Relaxed point defects in ScTiN2 (R-3m)

Each is one defect in a periodic cell, named by the atoms that it adds and removes. Nearby atoms may have rearranged, and its site needn't be the most stable one. Unless it was free, the lattice is the bulk crystal's, which may come from another functional.

Cu in place of one Sc atom (CuN50Sc24Ti25), relaxed in r2SCAN:
100
Lattice="-7.6707 -4.4287 5.0513 0 8.8574 5.0513 -7.6707 4.4287 -5.0513" pbc="T T T"
Ti -9.181 3.556 -2.547
Ti -6.16 3.556 -2.547
Ti -7.671 6.173 -2.547
N -12.284 1.765 -1.329
N -9.209 1.771 -1.331
N -6.132 1.771 -1.331
N -3.057 1.765 -1.329
N -10.742 4.426 -1.331
N -7.671 4.429 -1.337
N -4.6 4.426 -1.331
N -9.204 7.09 -1.331
N -6.138 7.09 -1.331
N -7.671 9.756 -1.329
Sc -12.32 0 0
Sc -9.215 0 0
Sc -6.126 0 0
Sc -3.021 0 0
Cu 0 0 0
Sc -1.511 2.617 0
Sc -10.748 2.652 0.001
Sc -7.671 2.655 -0.004
Sc -4.594 2.652 0.001
Sc -9.206 5.315 -0.004
Sc -6.135 5.315 -0.004
Sc -3.063 5.305 0
Sc -7.671 7.982 0.001
Sc -4.608 7.981 0
Sc -6.16 10.669 0
N -10.748 0.886 1.33
N -7.671 0.883 1.328
N -4.593 0.886 1.33
N -12.277 3.535 1.33
N -9.203 3.544 1.329
N -6.138 3.544 1.329
N -3.064 3.535 1.33
N -10.742 6.202 1.328
N -7.671 6.198 1.329
N -4.6 6.202 1.328
N -9.2 8.865 1.33
N -6.141 8.865 1.33
N -13.779 0.902 1.389
N -1.563 0.902 1.389
N -7.671 11.482 1.389
Ti -10.74 -0.887 2.526
Ti -7.671 -0.858 2.516
Ti -4.602 -0.887 2.526
Ti -12.249 1.785 2.535
Ti -9.201 1.778 2.526
Ti -6.141 1.778 2.526
Ti -3.093 1.785 2.535
Ti -13.809 4.429 2.526
Ti -10.731 4.429 2.526
Ti -7.671 4.429 2.526
Ti -4.61 4.429 2.526
Ti -1.533 4.429 2.526
Ti -12.249 7.072 2.516
Ti -9.201 7.079 2.526
Ti -6.141 7.079 2.526
Ti -3.093 7.072 2.516
Ti -10.74 9.744 2.526
Ti -7.671 9.715 2.535
Ti -4.602 9.744 2.526
N -7.671 -2.624 3.662
N -9.2 -0.008 3.721
N -6.141 -0.008 3.721
N -10.742 2.656 3.723
N -7.671 2.659 3.722
N -4.6 2.656 3.723
N -12.277 5.322 3.721
N -9.203 5.314 3.722
N -6.138 5.314 3.722
N -3.064 5.322 3.721
N -13.779 7.955 3.662
N -10.748 7.971 3.721
N -7.671 7.975 3.723
N -4.593 7.971 3.721
N -1.563 7.955 3.662
Sc -6.16 -1.812 5.051
Sc -7.671 0.876 5.05
Sc -4.608 0.877 5.051
Sc -9.206 3.542 5.056
Sc -6.135 3.542 5.056
Sc -3.063 3.552 5.051
Sc -10.748 6.205 5.05
Sc -7.671 6.202 5.056
Sc -4.594 6.205 5.05
Sc -1.511 6.241 5.051
N -7.671 -0.899 6.381
N -9.204 1.767 6.382
N -6.138 1.767 6.382
N -10.742 4.432 6.382
N -7.671 4.429 6.389
N -4.6 4.432 6.382
N -12.284 7.092 6.381
N -9.209 7.087 6.382
N -6.132 7.087 6.382
N -3.057 7.092 6.381
Ti -7.671 2.684 7.598
Ti -9.181 5.301 7.598
Ti -6.16 5.301 7.598

Cu in place of one Ti atom (CuN50Sc25Ti24), relaxed in r2SCAN:
100
Lattice="-7.6707 -4.4287 5.0513 0 8.8574 5.0513 -7.6707 4.4287 -5.0513" pbc="T T T"
Ti -9.202 3.545 -2.514
Ti -6.14 3.545 -2.514
Ti -7.671 6.197 -2.514
N -12.279 1.768 -1.338
N -9.202 1.772 -1.329
N -6.139 1.772 -1.329
N -3.063 1.768 -1.338
N -10.737 4.431 -1.329
N -7.671 4.429 -1.308
N -4.604 4.431 -1.329
N -9.206 7.083 -1.329
N -6.135 7.083 -1.329
N -7.671 9.75 -1.338
Sc -12.284 0 0
Sc -9.207 0 0
Sc -6.135 0 0
Sc -3.057 0 0
Sc 0 0 0
Sc -10.761 2.644 -0.014
Sc -4.58 2.644 -0.014
Sc -1.529 2.648 0
Sc -7.671 2.672 0.038
Sc -9.192 5.307 0.038
Sc -6.149 5.307 0.038
Sc -3.067 5.313 0
Sc -7.671 7.997 -0.014
Sc -4.603 7.973 0
Sc -6.142 10.638 0
N -13.813 0.883 1.338
N -10.748 0.879 1.338
N -7.671 0.89 1.334
N -4.594 0.879 1.338
N -1.529 0.883 1.338
N -12.283 3.539 1.338
N -9.294 3.492 1.297
N -6.048 3.492 1.297
N -3.058 3.539 1.338
N -10.735 6.198 1.334
N -4.606 6.198 1.334
N -7.671 6.303 1.297
N -9.206 8.868 1.338
N -6.135 8.868 1.338
N -7.671 11.521 1.338
Ti -10.739 -0.885 2.526
Ti -7.671 -0.884 2.527
Ti -4.603 -0.885 2.526
Ti -12.272 1.772 2.524
Ti -9.188 1.801 2.526
Ti -6.154 1.801 2.526
Ti -3.069 1.772 2.524
Ti -13.807 4.429 2.526
Ti -10.705 4.429 2.526
Cu -7.671 4.429 2.526
Ti -4.636 4.429 2.526
Ti -1.534 4.429 2.526
Ti -12.272 7.085 2.527
Ti -9.188 7.057 2.526
Ti -6.154 7.057 2.526
Ti -3.069 7.085 2.527
Ti -10.739 9.743 2.526
Ti -7.671 9.742 2.524
Ti -4.603 9.743 2.526
N -7.671 -2.663 3.713
N -9.206 -0.011 3.713
N -6.135 -0.011 3.713
N -10.735 2.66 3.717
N -4.606 2.66 3.717
N -12.283 5.319 3.713
N -3.058 5.319 3.713
N -13.813 7.975 3.713
N -10.748 7.978 3.713
N -7.671 7.967 3.717
N -4.594 7.978 3.713
N -1.529 7.975 3.713
N -7.671 2.555 3.755
N -9.294 5.366 3.755
N -6.048 5.366 3.755
Sc -9.192 3.55 5.013
Sc -6.149 3.55 5.013
Sc -7.671 6.185 5.013
Sc -6.142 -1.781 5.051
Sc -7.671 0.86 5.066
Sc -4.603 0.884 5.051
Sc -3.067 3.545 5.051
Sc -10.761 6.213 5.066
Sc -4.58 6.213 5.066
Sc -1.529 6.21 5.051
N -7.671 -0.892 6.389
N -9.206 1.774 6.38
N -6.135 1.774 6.38
N -10.737 4.426 6.38
N -7.671 4.429 6.359
N -4.604 4.426 6.38
N -12.279 7.089 6.389
N -9.202 7.086 6.38
N -6.139 7.086 6.38
N -3.063 7.089 6.389
Ti -7.671 2.661 7.565
Ti -9.202 5.313 7.565
Ti -6.14 5.313 7.565

Cu in place of one N atom (CuN49Sc25Ti25), relaxed in r2SCAN:
100
Lattice="-7.6707 -4.4287 5.0513 0 8.8574 5.0513 -7.6707 4.4287 -5.0513" pbc="T T T"
Sc -7.671 4.429 -5.013
Ti -9.36 3.453 -2.608
Ti -5.981 3.453 -2.608
Ti -7.671 6.38 -2.608
Cu -7.671 4.429 -1.375
N -12.272 1.772 -1.341
N -9.22 1.75 -1.334
N -6.121 1.75 -1.334
N -3.07 1.772 -1.341
N -10.765 4.426 -1.334
N -4.576 4.426 -1.334
N -9.216 7.11 -1.334
N -6.126 7.11 -1.334
N -7.671 9.741 -1.341
Sc -10.729 2.663 -0.002
Sc -4.612 2.663 -0.002
Sc -7.671 7.96 -0.002
Sc -7.671 2.542 0.113
Sc -9.305 5.372 0.113
Sc -6.036 5.372 0.113
N -13.787 0.898 1.315
N -10.737 0.886 1.334
N -4.605 0.886 1.334
N -1.555 0.898 1.315
N -12.272 3.544 1.334
N -3.07 3.544 1.334
N -9.205 8.855 1.334
N -6.136 8.855 1.334
N -7.671 11.491 1.315
N -7.671 0.85 1.351
N -9.216 3.536 1.353
N -6.125 3.536 1.353
N -10.77 6.218 1.351
N -7.671 6.213 1.353
N -4.571 6.218 1.351
Ti -10.724 -0.883 2.531
Ti -7.671 -0.871 2.521
Ti -4.618 -0.883 2.531
Ti -12.292 1.761 2.522
Ti -9.224 1.784 2.537
Ti -6.118 1.784 2.537
Ti -3.049 1.761 2.522
Ti -13.797 4.441 2.531
Ti -10.738 4.406 2.537
Ti -7.671 4.429 2.525
Ti -4.604 4.406 2.537
Ti -1.544 4.441 2.531
Ti -12.261 7.079 2.521
Ti -9.185 7.096 2.537
Ti -6.157 7.096 2.537
Ti -3.081 7.079 2.521
Ti -10.744 9.728 2.531
Ti -4.597 9.728 2.531
Ti -7.671 9.765 2.522
N -7.671 -2.663 3.718
N -9.199 0 3.718
N -6.142 0 3.718
N -10.739 2.657 3.728
N -7.671 2.661 3.723
N -4.602 2.657 3.728
N -12.271 5.319 3.718
N -9.202 5.313 3.723
N -6.14 5.313 3.723
N -3.071 5.319 3.718
N -13.812 7.975 3.718
N -10.742 7.967 3.718
N -7.671 7.972 3.728
N -4.6 7.967 3.718
N -1.529 7.975 3.718
Sc -9.215 -1.774 5.035
Sc -6.127 -1.774 5.035
Sc -10.722 0.884 5.041
Sc -7.671 0.892 5.049
Sc -4.62 0.884 5.041
Sc -12.266 3.558 5.041
Sc -3.076 3.558 5.041
Sc -13.814 6.193 5.035
Sc -10.733 6.197 5.049
Sc -4.608 6.197 5.049
Sc -1.527 6.193 5.035
Sc -9.215 8.843 5.041
Sc -6.127 8.843 5.041
Sc -12.27 8.867 5.035
Sc -3.071 8.867 5.035
Sc -9.201 3.545 5.058
Sc -6.14 3.545 5.058
Sc -7.671 6.196 5.058
N -7.671 -0.845 6.35
N -9.204 1.783 6.385
N -6.138 1.783 6.385
N -10.728 4.424 6.385
N -7.671 4.429 6.387
N -4.613 4.424 6.385
N -12.238 7.065 6.35
N -9.195 7.079 6.385
N -6.146 7.079 6.385
N -3.104 7.065 6.35
Ti -7.671 2.671 7.582
Ti -9.193 5.307 7.582
Ti -6.149 5.307 7.582

Ag in place of one Sc atom (AgN50Sc24Ti25), relaxed in r2SCAN:
100
Lattice="-7.6707 -4.4287 5.0513 0 8.8574 5.0513 -7.6707 4.4287 -5.0513" pbc="T T T"
Ti -9.195 3.548 -2.526
Ti -6.146 3.548 -2.526
Ti -7.671 6.189 -2.526
N -12.287 1.763 -1.328
N -9.214 1.771 -1.324
N -6.127 1.771 -1.324
N -3.054 1.763 -1.328
N -10.744 4.421 -1.324
N -7.671 4.429 -1.335
N -4.597 4.421 -1.324
N -9.201 7.094 -1.324
N -6.141 7.094 -1.324
N -7.671 9.759 -1.328
Sc -12.305 0 0
Sc -9.214 0 0
Sc -6.127 0 0
Sc -3.037 0 0
Ag 0 0 0
Sc -1.518 2.63 0
Sc -10.748 2.652 0.006
Sc -7.671 2.657 -0.001
Sc -4.593 2.652 0.006
Sc -9.205 5.315 -0.001
Sc -6.136 5.315 -0.001
Sc -3.064 5.306 0
Sc -7.671 7.982 0.006
Sc -4.607 7.98 0
Sc -6.152 10.656 0
N -10.744 0.887 1.331
N -7.671 0.889 1.325
N -4.597 0.887 1.331
N -12.275 3.538 1.331
N -9.202 3.545 1.331
N -6.139 3.545 1.331
N -3.067 3.538 1.331
N -10.736 6.199 1.325
N -7.671 6.197 1.331
N -4.605 6.199 1.325
N -9.202 8.861 1.331
N -6.14 8.861 1.331
N -13.724 0.934 1.44
N -1.617 0.934 1.44
N -7.671 11.419 1.44
Ti -10.74 -0.887 2.526
Ti -7.671 -0.85 2.512
Ti -4.602 -0.887 2.526
Ti -12.243 1.789 2.539
Ti -9.2 1.78 2.526
Ti -6.142 1.78 2.526
Ti -3.099 1.789 2.539
Ti -13.808 4.429 2.526
Ti -10.729 4.429 2.526
Ti -7.671 4.429 2.526
Ti -4.613 4.429 2.526
Ti -1.533 4.429 2.526
Ti -12.243 7.068 2.512
Ti -9.2 7.077 2.526
Ti -6.142 7.077 2.526
Ti -3.099 7.068 2.512
Ti -10.74 9.744 2.526
Ti -7.671 9.708 2.539
Ti -4.602 9.744 2.526
N -7.671 -2.561 3.611
N -13.724 7.924 3.611
N -1.617 7.924 3.611
N -9.202 -0.004 3.72
N -6.14 -0.004 3.72
N -10.736 2.659 3.727
N -7.671 2.66 3.721
N -4.605 2.659 3.727
N -12.275 5.319 3.72
N -9.202 5.313 3.721
N -6.139 5.313 3.721
N -3.067 5.319 3.72
N -10.744 7.971 3.72
N -7.671 7.968 3.727
N -4.597 7.971 3.72
Sc -7.671 0.875 5.045
Sc -10.748 6.205 5.045
Sc -4.593 6.205 5.045
Sc -6.152 -1.799 5.051
Sc -4.607 0.878 5.051
Sc -9.205 3.543 5.053
Sc -6.136 3.543 5.053
Sc -3.064 3.551 5.051
Sc -7.671 6.201 5.053
Sc -1.518 6.228 5.051
N -7.671 -0.902 6.38
N -9.201 1.763 6.375
N -6.141 1.763 6.375
N -10.744 4.436 6.375
N -7.671 4.429 6.387
N -4.597 4.436 6.375
N -12.287 7.094 6.38
N -9.214 7.087 6.375
N -6.127 7.087 6.375
N -3.054 7.094 6.38
Ti -7.671 2.668 7.578
Ti -9.195 5.309 7.578
Ti -6.146 5.309 7.578

Ag in place of one Ti atom (AgN50Sc25Ti24), relaxed in r2SCAN:
100
Lattice="-7.6707 -4.4287 5.0513 0 8.8574 5.0513 -7.6707 4.4287 -5.0513" pbc="T T T"
Ti -9.202 3.545 -2.515
Ti -6.14 3.545 -2.515
Ti -7.671 6.196 -2.515
N -12.287 1.764 -1.343
N -9.202 1.77 -1.33
N -6.139 1.77 -1.33
N -3.055 1.764 -1.343
N -10.739 4.432 -1.33
N -7.671 4.429 -1.3
N -4.603 4.432 -1.33
N -9.207 7.084 -1.33
N -6.134 7.084 -1.33
N -7.671 9.759 -1.343
Sc -12.289 0 0
Sc -9.208 0 0
Sc -6.133 0 0
Sc -3.052 0 0
Sc 0 0 0
Sc -10.776 2.636 -0.027
Sc -4.565 2.636 -0.027
Sc -1.526 2.644 0
Sc -7.671 2.664 0.03
Sc -9.199 5.311 0.03
Sc -6.143 5.311 0.03
Sc -3.067 5.312 0
Sc -7.671 8.014 -0.027
Sc -4.604 7.974 0
Sc -6.145 10.643 0
N -13.815 0.881 1.339
N -10.753 0.871 1.34
N -7.671 0.889 1.334
N -4.589 0.871 1.34
N -1.527 0.881 1.339
N -12.293 3.538 1.34
N -9.356 3.456 1.257
N -5.986 3.456 1.257
N -3.049 3.538 1.34
N -10.736 6.198 1.334
N -4.606 6.198 1.334
N -7.671 6.375 1.257
N -9.211 8.876 1.34
N -6.131 8.876 1.34
N -7.671 11.523 1.339
Ti -10.739 -0.886 2.526
Ti -7.671 -0.889 2.528
Ti -4.602 -0.886 2.526
Ti -12.276 1.77 2.523
Ti -9.199 1.782 2.526
Ti -6.143 1.782 2.526
Ti -3.066 1.77 2.523
Ti -13.807 4.429 2.526
Ti -10.727 4.429 2.526
Ag -7.671 4.429 2.526
Ti -4.614 4.429 2.526
Ti -1.534 4.429 2.526
Ti -12.276 7.087 2.528
Ti -9.199 7.076 2.526
Ti -6.143 7.076 2.526
Ti -3.066 7.087 2.528
Ti -10.739 9.743 2.526
Ti -7.671 9.746 2.523
Ti -4.602 9.743 2.526
N -7.671 -2.666 3.713
N -9.211 -0.019 3.711
N -6.131 -0.019 3.711
N -10.736 2.659 3.717
N -4.606 2.659 3.717
N -12.293 5.319 3.711
N -3.049 5.319 3.711
N -13.815 7.976 3.713
N -10.753 7.986 3.711
N -7.671 7.968 3.717
N -4.589 7.986 3.711
N -1.527 7.976 3.713
N -7.671 2.483 3.795
N -9.356 5.402 3.795
N -5.986 5.402 3.795
Sc -9.199 3.547 5.021
Sc -6.143 3.547 5.021
Sc -7.671 6.193 5.021
Sc -6.145 -1.785 5.051
Sc -7.671 0.843 5.078
Sc -4.604 0.883 5.051
Sc -3.067 3.546 5.051
Sc -10.776 6.222 5.078
Sc -4.565 6.222 5.078
Sc -1.526 6.214 5.051
N -7.671 -0.901 6.394
N -9.207 1.773 6.382
N -6.134 1.773 6.382
N -10.739 4.426 6.382
N -7.671 4.429 6.351
N -4.603 4.426 6.382
N -12.287 7.094 6.394
N -9.202 7.087 6.382
N -6.139 7.087 6.382
N -3.055 7.094 6.394
Ti -7.671 2.661 7.566
Ti -9.202 5.313 7.566
Ti -6.14 5.313 7.566

Ag in place of one N atom (AgN49Sc25Ti25), relaxed in r2SCAN:
100
Lattice="-7.6707 -4.4287 5.0513 0 8.8574 5.0513 -7.6707 4.4287 -5.0513" pbc="T T T"
Sc -7.671 4.429 -4.993
Ti -9.453 3.399 -2.643
Ti -5.888 3.399 -2.643
Ti -7.671 6.487 -2.643
Ag -7.671 4.429 -1.417
N -12.28 1.767 -1.341
N -9.223 1.759 -1.334
N -6.119 1.759 -1.334
N -3.061 1.767 -1.341
N -10.759 4.419 -1.334
N -4.583 4.419 -1.334
N -9.206 7.108 -1.334
N -6.135 7.108 -1.334
N -7.671 9.751 -1.341
Sc -10.734 2.66 0
Sc -4.608 2.66 0
Sc -7.671 7.966 0
Sc -7.671 2.501 0.168
Sc -9.34 5.392 0.168
Sc -6.002 5.392 0.168
N -13.786 0.898 1.326
N -10.736 0.885 1.335
N -4.606 0.885 1.335
N -1.555 0.898 1.326
N -12.272 3.546 1.335
N -3.069 3.546 1.335
N -9.207 8.855 1.335
N -6.134 8.855 1.335
N -7.671 11.49 1.326
N -7.671 0.833 1.362
N -9.216 3.537 1.351
N -6.126 3.537 1.351
N -10.785 6.227 1.362
N -7.671 6.213 1.351
N -4.557 6.227 1.362
Ti -10.698 -0.885 2.529
Ti -7.671 -0.868 2.52
Ti -4.644 -0.885 2.529
Ti -12.301 1.756 2.52
Ti -9.236 1.78 2.545
Ti -6.106 1.78 2.545
Ti -3.041 1.756 2.52
Ti -10.747 4.398 2.545
Ti -7.671 4.429 2.535
Ti -4.594 4.398 2.545
Ti -13.786 4.464 2.529
Ti -1.556 4.464 2.529
Ti -12.257 7.077 2.52
Ti -9.182 7.108 2.545
Ti -6.159 7.108 2.545
Ti -3.084 7.077 2.52
Ti -10.759 9.707 2.529
Ti -4.582 9.707 2.529
Ti -7.671 9.775 2.52
N -7.671 -2.669 3.721
N -9.201 0.001 3.719
N -6.141 0.001 3.719
N -10.741 2.656 3.732
N -7.671 2.667 3.722
N -4.601 2.656 3.732
N -12.271 5.317 3.719
N -9.197 5.31 3.722
N -6.145 5.31 3.722
N -3.071 5.317 3.719
N -13.817 7.977 3.721
N -10.74 7.968 3.719
N -7.671 7.974 3.732
N -4.601 7.968 3.719
N -1.524 7.977 3.721
Sc -9.219 -1.77 5.025
Sc -6.123 -1.77 5.025
Sc -10.717 0.884 5.037
Sc -7.671 0.901 5.042
Sc -4.625 0.884 5.037
Sc -12.263 3.563 5.037
Sc -3.078 3.563 5.037
Sc -13.812 6.187 5.025
Sc -10.726 6.193 5.042
Sc -4.616 6.193 5.042
Sc -1.529 6.187 5.025
Sc -9.217 8.839 5.037
Sc -6.124 8.839 5.037
Sc -12.265 8.868 5.025
Sc -3.077 8.868 5.025
Sc -9.202 3.545 5.062
Sc -6.14 3.545 5.062
Sc -7.671 6.197 5.062
N -7.671 -0.815 6.324
N -12.212 7.05 6.324
N -3.13 7.05 6.324
N -9.202 1.789 6.384
N -6.139 1.789 6.384
N -10.722 4.422 6.384
N -7.671 4.429 6.39
N -4.619 4.422 6.384
N -9.191 7.075 6.384
N -6.151 7.075 6.384
Ti -7.671 2.673 7.584
Ti -9.192 5.307 7.584
Ti -6.15 5.307 7.584

Ru in place of one Sc atom (N50RuSc24Ti25), relaxed in r2SCAN:
100
Lattice="-7.6707 -4.4287 5.0513 0 8.8574 5.0513 -7.6707 4.4287 -5.0513" pbc="T T T"
Ti -9.192 3.55 -2.538
Ti -6.149 3.55 -2.538
Ti -7.671 6.185 -2.538
N -12.287 1.764 -1.328
N -9.206 1.775 -1.336
N -6.136 1.775 -1.336
N -3.055 1.764 -1.328
N -10.737 4.426 -1.336
N -7.671 4.429 -1.337
N -4.605 4.426 -1.336
N -9.202 7.085 -1.336
N -6.14 7.085 -1.336
N -7.671 9.759 -1.328
Sc -12.309 0 0
Sc -9.217 0 0
Sc -6.124 0 0
Sc -3.032 0 0
Ru 0 0 0
Sc -1.516 2.626 0
Sc -10.747 2.653 0.003
Sc -7.671 2.653 -0.001
Sc -4.595 2.653 0.003
Sc -9.208 5.316 -0.001
Sc -6.133 5.316 -0.001
Sc -3.062 5.304 0
Sc -7.671 7.981 0.003
Sc -4.609 7.982 0
Sc -6.155 10.66 0
N -10.75 0.887 1.328
N -7.671 0.87 1.334
N -4.591 0.887 1.328
N -12.278 3.533 1.328
N -9.201 3.545 1.33
N -6.14 3.545 1.33
N -3.064 3.533 1.328
N -10.752 6.208 1.334
N -7.671 6.196 1.33
N -4.589 6.208 1.334
N -9.199 8.867 1.328
N -6.143 8.867 1.328
N -13.822 0.878 1.353
N -1.52 0.878 1.353
N -7.671 11.531 1.353
Ti -10.74 -0.887 2.526
Ti -4.601 -0.887 2.526
Ti -7.671 -0.838 2.51
Ti -12.232 1.795 2.541
Ti -9.203 1.776 2.526
Ti -6.139 1.776 2.526
Ti -3.11 1.795 2.541
Ti -13.809 4.429 2.526
Ti -10.734 4.429 2.526
Ti -7.671 4.429 2.526
Ti -4.607 4.429 2.526
Ti -1.532 4.429 2.526
Ti -12.232 7.062 2.51
Ti -9.203 7.082 2.526
Ti -6.139 7.082 2.526
Ti -3.11 7.062 2.51
Ti -10.74 9.745 2.526
Ti -7.671 9.695 2.541
Ti -4.601 9.745 2.526
N -7.671 -2.674 3.699
N -9.199 -0.009 3.723
N -6.143 -0.009 3.723
N -10.752 2.649 3.717
N -4.589 2.649 3.717
N -7.671 2.661 3.722
N -12.278 5.324 3.723
N -9.201 5.312 3.722
N -6.14 5.312 3.722
N -3.064 5.324 3.723
N -13.822 7.98 3.699
N -10.75 7.971 3.723
N -7.671 7.987 3.717
N -4.591 7.971 3.723
N -1.52 7.98 3.699
Sc -7.671 0.877 5.048
Sc -10.747 6.205 5.048
Sc -4.595 6.205 5.048
Sc -6.155 -1.803 5.051
Sc -4.609 0.875 5.051
Sc -9.208 3.541 5.052
Sc -6.133 3.541 5.052
Sc -3.062 3.554 5.051
Sc -7.671 6.204 5.052
Sc -1.516 6.231 5.051
N -7.671 -0.901 6.379
N -9.202 1.772 6.387
N -6.14 1.772 6.387
N -10.737 4.431 6.387
N -7.671 4.429 6.388
N -4.605 4.431 6.387
N -12.287 7.094 6.379
N -9.206 7.083 6.387
N -6.136 7.083 6.387
N -3.055 7.094 6.379
Ti -7.671 2.672 7.59
Ti -9.192 5.307 7.59
Ti -6.149 5.307 7.59

Ru in place of one Ti atom (N50RuSc25Ti24), relaxed in r2SCAN:
100
Lattice="-7.6707 -4.4287 5.0513 0 8.8574 5.0513 -7.6707 4.4287 -5.0513" pbc="T T T"
Ti -9.205 3.543 -2.522
Ti -6.136 3.543 -2.522
Ti -7.671 6.201 -2.522
N -12.27 1.774 -1.328
N -9.201 1.775 -1.328
N -6.14 1.775 -1.328
N -3.072 1.774 -1.328
N -10.734 4.43 -1.328
N -7.671 4.429 -1.311
N -4.607 4.43 -1.328
N -9.204 7.081 -1.328
N -6.138 7.081 -1.328
N -7.671 9.739 -1.328
Sc -12.279 0 0
Sc -9.206 0 0
Sc -6.135 0 0
Sc -3.063 0 0
Sc 0 0 0
Sc -10.749 2.652 -0.011
Sc -7.671 2.665 0.022
Sc -4.593 2.652 -0.011
Sc -1.531 2.652 0
Sc -9.198 5.311 0.022
Sc -6.143 5.311 0.022
Sc -3.068 5.313 0
Sc -7.671 7.983 -0.011
Sc -4.603 7.973 0
Sc -6.139 10.634 0
N -13.812 0.883 1.336
N -10.74 0.887 1.339
N -7.671 0.892 1.335
N -4.601 0.887 1.339
N -1.529 0.883 1.336
N -12.273 3.541 1.339
N -9.252 3.516 1.318
N -6.09 3.516 1.318
N -3.068 3.541 1.339
N -10.734 6.197 1.335
N -4.608 6.197 1.335
N -7.671 6.254 1.318
N -9.204 8.858 1.339
N -6.138 8.858 1.339
N -7.671 11.52 1.336
Ti -10.743 -0.892 2.526
Ti -7.671 -0.883 2.529
Ti -4.599 -0.892 2.526
Ti -12.271 1.773 2.523
Ti -9.204 1.772 2.526
Ti -6.137 1.772 2.526
Ti -3.071 1.773 2.523
Ti -13.815 4.429 2.526
Ti -10.738 4.429 2.526
Ru -7.671 4.429 2.526
Ti -4.603 4.429 2.526
Ti -1.527 4.429 2.526
Ti -12.271 7.084 2.529
Ti -9.204 7.085 2.526
Ti -6.137 7.085 2.526
Ti -3.071 7.084 2.529
Ti -10.743 9.75 2.526
Ti -7.671 9.74 2.523
Ti -4.599 9.75 2.526
N -7.671 -2.663 3.715
N -9.204 -0.001 3.712
N -6.138 -0.001 3.712
N -7.671 2.603 3.734
N -10.734 2.66 3.717
N -4.608 2.66 3.717
N -12.273 5.316 3.712
N -9.252 5.341 3.734
N -6.09 5.341 3.734
N -3.068 5.316 3.712
N -13.812 7.974 3.715
N -10.74 7.971 3.712
N -7.671 7.965 3.717
N -4.601 7.971 3.712
N -1.529 7.974 3.715
Sc -9.198 3.547 5.03
Sc -6.143 3.547 5.03
Sc -7.671 6.192 5.03
Sc -6.139 -1.776 5.051
Sc -7.671 0.874 5.063
Sc -4.603 0.885 5.051
Sc -3.068 3.544 5.051
Sc -10.749 6.206 5.063
Sc -4.593 6.206 5.063
Sc -1.531 6.205 5.051
N -7.671 -0.882 6.379
N -9.204 1.776 6.379
N -6.138 1.776 6.379
N -10.734 4.427 6.379
N -7.671 4.429 6.362
N -4.607 4.427 6.379
N -12.27 7.084 6.379
N -9.201 7.083 6.379
N -6.14 7.083 6.379
N -3.072 7.084 6.379
Ti -7.671 2.657 7.573
Ti -9.205 5.315 7.573
Ti -6.136 5.315 7.573

Ru in place of one N atom (N49RuSc25Ti25), relaxed in r2SCAN:
100
Lattice="-7.6707 -4.4287 5.0513 0 8.8574 5.0513 -7.6707 4.4287 -5.0513" pbc="T T T"
Sc -7.671 4.429 -4.963
Ti -9.53 3.355 -2.481
Ti -5.811 3.355 -2.481
Ti -7.671 6.576 -2.481
Ru -7.671 4.429 -2.026
N -9.267 1.72 -1.316
N -6.074 1.72 -1.316
N -12.306 1.752 -1.321
N -3.035 1.752 -1.321
N -10.815 4.4 -1.316
N -4.527 4.4 -1.316
N -9.218 7.165 -1.316
N -6.123 7.165 -1.316
N -7.671 9.781 -1.321
Sc -10.768 2.64 0.04
Sc -7.671 2.63 0.024
Sc -4.573 2.64 0.04
Sc -9.229 5.328 0.024
Sc -6.113 5.328 0.024
Sc -7.671 8.005 0.04
N -10.728 0.877 1.342
N -7.671 0.886 1.325
N -4.614 0.877 1.342
N -9.211 3.539 1.33
N -6.13 3.539 1.33
N -12.275 3.557 1.342
N -3.067 3.557 1.342
N -10.739 6.2 1.325
N -7.671 6.208 1.33
N -4.603 6.2 1.325
N -9.218 8.852 1.342
N -6.124 8.852 1.342
N -13.755 0.916 1.363
N -1.587 0.916 1.363
N -7.671 11.454 1.363
Ti -10.646 -0.888 2.527
Ti -7.671 -0.879 2.528
Ti -4.695 -0.888 2.527
Ti -12.278 1.768 2.508
Ti -9.204 1.782 2.529
Ti -6.137 1.782 2.529
Ti -3.063 1.768 2.508
Ti -10.73 4.424 2.529
Ti -7.671 4.429 2.517
Ti -4.612 4.424 2.529
Ti -13.763 4.51 2.527
Ti -1.578 4.51 2.527
Ti -12.268 7.083 2.528
Ti -9.196 7.08 2.529
Ti -6.145 7.08 2.529
Ti -3.074 7.083 2.528
Ti -10.788 9.664 2.527
Ti -7.671 9.749 2.508
Ti -4.554 9.664 2.527
N -7.671 -2.667 3.748
N -9.193 0.006 3.724
N -6.148 0.006 3.724
N -10.73 2.662 3.719
N -7.671 2.672 3.712
N -4.611 2.662 3.719
N -12.262 5.322 3.724
N -9.192 5.307 3.712
N -6.149 5.307 3.712
N -3.079 5.322 3.724
N -13.816 7.976 3.748
N -10.74 7.959 3.724
N -7.671 7.961 3.719
N -4.602 7.959 3.724
N -1.526 7.976 3.748
Sc -10.728 0.892 5.046
Sc -7.671 0.915 5.039
Sc -4.613 0.892 5.046
Sc -12.263 3.55 5.046
Sc -3.079 3.55 5.046
Sc -10.714 6.186 5.039
Sc -4.627 6.186 5.039
Sc -9.205 8.845 5.046
Sc -6.136 8.845 5.046
Sc -9.202 -1.762 5.051
Sc -6.139 -1.762 5.051
Sc -9.201 3.546 5.061
Sc -6.141 3.546 5.061
Sc -13.797 6.198 5.051
Sc -7.671 6.195 5.061
Sc -1.544 6.198 5.051
Sc -12.266 8.85 5.051
Sc -3.075 8.85 5.051
N -7.671 -0.78 6.342
N -12.181 7.033 6.342
N -3.16 7.033 6.342
N -9.204 1.797 6.387
N -6.137 1.797 6.387
N -10.717 4.417 6.387
N -7.671 4.429 6.396
N -4.625 4.417 6.387
N -9.183 7.073 6.387
N -6.158 7.073 6.387
Ti -7.671 2.675 7.603
Ti -9.189 5.306 7.603
Ti -6.152 5.306 7.603
